Relaxed surfaces of CsThRu4As4 (P4/mmm)

Miller indices refer to the conventional cell with roughly a = 4.2 Å, c = 12.1 Å. A slab's termination, or an adsorbate's site, needn't be the most stable one. Unless it was free, the lattice is the bulk crystal's, which may come from another functional.

A (001) slab (8 As, 2 Cs, 8 Ru and 2 Th atoms), relaxed in r2SCAN:
20
Lattice="5.943 0 0 0 5.943 0 0 0 28.6064" pbc="T T F"
Cs 0 0 8.518
As 2.971 0 10.511
As 0 2.971 10.511
Ru 1.492 1.492 11.808
Ru 4.451 1.492 11.808
Ru 1.492 4.451 11.808
Ru 4.451 4.451 11.808
As 0 0 12.925
As 2.971 2.971 12.947
Th 2.971 0 14.303
Th 0 2.971 14.303
As 0 0 15.659
As 2.971 2.971 15.681
Ru 1.479 1.479 16.799
Ru 4.464 1.479 16.799
Ru 1.479 4.464 16.799
Ru 4.464 4.464 16.799
As 2.971 0 18.095
As 0 2.971 18.095
Cs 2.971 2.971 20.088

A (001) slab with Cs beyond the crystal's formula (4 As, 2 Cs, 4 Ru and 1 Th atoms), relaxed in r2SCAN:
11
Lattice="4.2023 0 0 0 4.2023 0 0 0 28.6064" pbc="T T F"
Cs 0 0 8.485
As 2.101 2.101 10.475
Ru 2.101 0 11.805
Ru 0 2.101 11.805
As 0 0 12.929
Th 2.101 2.101 14.303
As 0 0 15.677
Ru 2.101 0 16.801
Ru 0 2.101 16.801
As 2.101 2.101 18.131
Cs 0 0 20.121
